Relaxed structures from a DFT study of Nb on W's site in free-standing monolayer WS2 (2H) under 4% biaxial tension

They can include metastable forms and reference structures, such as a clean host or a free molecule. Learned potentials proposed many of the starting structures, and made any amorphous part.

A slab (NbS72W35, charge +1), relaxed in rev-vdW-DF2:
108
Lattice="19.801 0 0 -9.9005 17.1482 0 0 0 19" pbc="T T F"
S 3.299 1.905 7.978
S 6.602 1.905 7.968
S 9.9 1.906 7.964
S 13.199 1.905 7.966
S 16.503 1.905 7.976
S 0.001 1.962 7.967
S -1.654 4.788 7.971
S 1.655 4.788 7.973
S 4.95 4.766 7.971
S 8.25 4.765 7.966
S 11.55 4.765 7.965
S 14.851 4.767 7.968
S -3.3 7.63 7.965
S 0.001 7.634 7.966
S 3.3 7.63 7.968
S 6.599 7.622 7.969
S 9.9 7.622 7.967
S 13.201 7.622 7.966
S -4.943 10.475 7.965
S -1.647 10.48 7.964
S 1.648 10.48 7.965
S 4.943 10.474 7.967
S 8.248 10.477 7.971
S 11.552 10.478 7.97
S -6.582 13.321 7.971
S -3.289 13.33 7.964
S 0 13.333 7.963
S 3.289 13.33 7.964
S 6.582 13.321 7.971
S 9.901 13.338 7.978
S -8.2 16.167 7.966
S -4.927 16.187 7.97
S -1.643 16.191 7.962
S 1.642 16.191 7.962
S 4.927 16.186 7.969
S 8.202 16.167 7.964
Nb 0.001 -0.001 9.503
W -1.651 2.885 9.5
W 1.652 2.885 9.502
W 4.95 2.857 9.499
W 8.252 2.858 9.496
W 11.549 2.858 9.494
W 14.852 2.858 9.496
W -3.304 5.731 9.498
W 0 5.736 9.5
W 3.304 5.73 9.5
W 6.601 5.717 9.499
W 9.9 5.716 9.497
W 13.2 5.717 9.496
W -4.948 8.575 9.497
W -1.649 8.581 9.498
W 1.649 8.581 9.499
W 4.948 8.575 9.5
W 8.25 8.573 9.499
W 11.551 8.573 9.498
W -6.59 11.421 9.498
W -3.293 11.429 9.497
W 0 11.432 9.497
W 3.294 11.429 9.498
W 6.59 11.421 9.5
W 9.9 11.433 9.5
W -8.227 14.276 9.501
W -4.933 14.28 9.498
W -1.644 14.286 9.495
W 1.644 14.286 9.495
W 4.933 14.28 9.498
W 8.228 14.276 9.501
W -6.575 17.135 9.501
W -3.285 17.144 9.496
W 0 17.146 9.494
W 3.285 17.145 9.495
W 6.576 17.135 9.498
S 3.302 1.905 11.023
S 6.605 1.904 11.026
S 9.901 1.905 11.026
S 13.197 1.905 11.024
S 16.499 1.905 11.02
S -0.001 1.963 11.038
S -1.656 4.789 11.028
S 1.655 4.789 11.029
S 4.952 4.766 11.028
S 8.252 4.763 11.028
S 11.55 4.763 11.026
S 14.849 4.766 11.026
S -3.301 7.631 11.03
S -0.001 7.635 11.032
S 3.3 7.631 11.033
S 6.6 7.621 11.03
S 9.901 7.62 11.029
S 13.201 7.621 11.028
S -4.942 10.475 11.03
S -1.647 10.482 11.03
S 1.647 10.482 11.032
S 4.942 10.475 11.032
S 8.248 10.477 11.029
S 11.553 10.477 11.028
S -6.579 13.32 11.027
S -3.287 13.331 11.029
S 0 13.334 11.029
S 3.288 13.332 11.03
S 6.58 13.321 11.027
S 9.9 13.337 11.023
S -8.199 16.166 11.038
S -4.924 16.186 11.027
S -1.641 16.191 11.028
S 1.642 16.191 11.027
S 4.925 16.187 11.025
S 8.199 16.167 11.037

A slab (NbS72W35, net moment 1 μB), relaxed in rev-vdW-DF2:
108
Lattice="19.801 0 0 -9.9005 17.1482 0 0 0 19" pbc="T T F"
S 3.3 1.905 7.975
S 6.602 1.905 7.968
S 9.9 1.905 7.965
S 13.199 1.905 7.966
S 16.503 1.905 7.973
S 0.001 1.961 7.959
S -1.654 4.786 7.968
S 1.654 4.786 7.969
S 4.95 4.765 7.969
S 8.25 4.764 7.966
S 11.55 4.764 7.965
S 14.851 4.766 7.966
S -3.3 7.63 7.964
S 0 7.633 7.964
S 3.3 7.629 7.965
S 6.6 7.622 7.966
S 9.9 7.621 7.966
S 13.201 7.622 7.965
S -4.943 10.475 7.964
S -1.647 10.481 7.963
S 1.648 10.481 7.963
S 4.944 10.475 7.964
S 8.249 10.478 7.968
S 11.552 10.478 7.968
S -6.583 13.323 7.968
S -3.291 13.332 7.964
S 0 13.334 7.962
S 3.291 13.332 7.962
S 6.584 13.323 7.967
S 9.901 13.338 7.974
S -8.202 16.168 7.959
S -4.929 16.188 7.968
S -1.644 16.191 7.964
S 1.643 16.192 7.962
S 4.929 16.188 7.966
S 8.204 16.168 7.959
Nb 0.001 0 9.501
W -1.651 2.883 9.499
W 1.652 2.883 9.5
W 4.95 2.858 9.5
W 8.252 2.858 9.498
W 11.55 2.858 9.497
W 14.852 2.858 9.497
W -3.304 5.73 9.498
W 0 5.734 9.499
W 3.303 5.729 9.499
W 6.6 5.717 9.499
W 9.9 5.716 9.498
W 13.201 5.717 9.497
W -4.948 8.575 9.497
W -1.65 8.581 9.497
W 1.649 8.581 9.498
W 4.948 8.576 9.498
W 8.25 8.574 9.498
W 11.551 8.573 9.498
W -6.59 11.423 9.498
W -3.294 11.429 9.497
W 0 11.432 9.497
W 3.294 11.43 9.497
W 6.59 11.423 9.498
W 9.9 11.433 9.499
W -8.229 14.276 9.5
W -4.935 14.281 9.499
W -1.644 14.286 9.497
W 1.645 14.286 9.496
W 4.935 14.282 9.497
W 8.23 14.276 9.499
W -6.577 17.137 9.5
W -3.287 17.144 9.499
W 0 17.146 9.497
W 3.287 17.144 9.496
W 6.578 17.137 9.498
S 3.3 1.905 11.025
S 6.604 1.904 11.029
S 9.902 1.905 11.029
S 13.199 1.904 11.027
S 16.501 1.905 11.022
S 0 1.962 11.041
S -1.655 4.787 11.029
S 1.654 4.787 11.03
S 4.951 4.766 11.03
S 8.251 4.764 11.03
S 11.551 4.763 11.029
S 14.85 4.765 11.028
S -3.3 7.63 11.031
S 0 7.634 11.032
S 3.3 7.63 11.032
S 6.6 7.622 11.03
S 9.9 7.621 11.03
S 13.201 7.621 11.029
S -4.943 10.475 11.031
S -1.647 10.481 11.031
S 1.647 10.481 11.031
S 4.943 10.476 11.031
S 8.248 10.478 11.029
S 11.553 10.478 11.029
S -6.582 13.322 11.03
S -3.289 13.331 11.031
S 0.001 13.334 11.031
S 3.29 13.332 11.03
S 6.582 13.323 11.028
S 9.901 13.338 11.024
S -8.2 16.167 11.041
S -4.928 16.187 11.03
S -1.642 16.191 11.031
S 1.643 16.191 11.03
S 4.928 16.188 11.028
S 8.202 16.168 11.04

A slab (NbS72W35, charge -1), relaxed in rev-vdW-DF2:
108
Lattice="19.801 0 0 -9.9005 17.1482 0 0 0 19" pbc="T T F"
S 8.209 16.169 7.949
S 3.299 1.904 7.974
S 6.6 1.904 7.969
S 9.9 1.905 7.966
S 13.201 1.904 7.964
S 16.505 1.905 7.969
S 0.001 1.955 7.951
S -1.652 4.779 7.966
S 1.653 4.778 7.968
S 4.949 4.764 7.97
S 8.249 4.764 7.968
S 11.551 4.764 7.966
S 14.853 4.765 7.966
S -3.299 7.628 7.965
S 0.001 7.628 7.966
S 3.299 7.626 7.967
S 6.599 7.622 7.969
S 9.9 7.623 7.968
S 13.201 7.623 7.967
S -4.945 10.478 7.965
S -1.648 10.48 7.965
S 1.648 10.48 7.965
S 4.945 10.476 7.966
S 8.249 10.48 7.969
S 11.552 10.481 7.969
S -6.588 13.328 7.967
S -3.294 13.334 7.965
S 0 13.335 7.964
S 3.294 13.333 7.964
S 6.589 13.327 7.966
S 9.901 13.34 7.972
S -8.205 16.17 7.952
S -4.935 16.191 7.967
S -1.646 16.192 7.965
S 1.645 16.192 7.963
S 4.936 16.19 7.962
Nb 0.001 -0.001 9.5
W -1.651 2.877 9.499
W 1.652 2.877 9.501
W 4.949 2.857 9.502
W 8.251 2.857 9.5
W 11.551 2.857 9.497
W 14.852 2.858 9.497
W -3.301 5.726 9.499
W 0 5.728 9.5
W 3.3 5.726 9.502
W 6.599 5.717 9.501
W 9.9 5.716 9.5
W 13.202 5.717 9.498
W -4.948 8.576 9.499
W -1.649 8.579 9.5
W 1.649 8.579 9.5
W 4.947 8.576 9.501
W 8.25 8.575 9.501
W 11.551 8.575 9.5
W -6.592 11.427 9.5
W -3.295 11.43 9.499
W 0 11.432 9.499
W 3.296 11.43 9.499
W 6.592 11.426 9.5
W 9.9 11.434 9.501
W -8.234 14.278 9.501
W -4.939 14.284 9.5
W -1.646 14.287 9.499
W 1.647 14.287 9.497
W 4.94 14.284 9.497
W 8.235 14.278 9.5
W -6.581 17.14 9.502
W -3.29 17.144 9.5
W 0.001 17.145 9.497
W 3.292 17.144 9.496
W 6.583 17.139 9.497
S 3.298 1.904 11.031
S 6.602 1.904 11.032
S 9.902 1.904 11.03
S 13.201 1.903 11.028
S 16.503 1.903 11.025
S -0.001 1.955 11.05
S -1.653 4.779 11.033
S 1.652 4.779 11.035
S 4.949 4.765 11.033
S 8.251 4.763 11.032
S 11.552 4.763 11.03
S 14.852 4.764 11.029
S -3.299 7.627 11.033
S 0 7.629 11.034
S 3.299 7.627 11.035
S 6.599 7.622 11.033
S 9.901 7.622 11.032
S 13.202 7.622 11.031
S -4.944 10.477 11.034
S -1.648 10.481 11.033
S 1.648 10.481 11.033
S 4.944 10.478 11.034
S 8.249 10.48 11.032
S 11.552 10.48 11.032
S -6.588 13.327 11.034
S -3.293 13.334 11.033
S 0.001 13.335 11.032
S 3.294 13.335 11.032
S 6.587 13.328 11.032
S 9.9 13.34 11.03
S -4.934 16.19 11.035
S -1.644 16.192 11.033
S 1.647 16.192 11.031
S 4.935 16.191 11.03
S 8.206 16.17 11.048
S -8.206 16.17 11.051
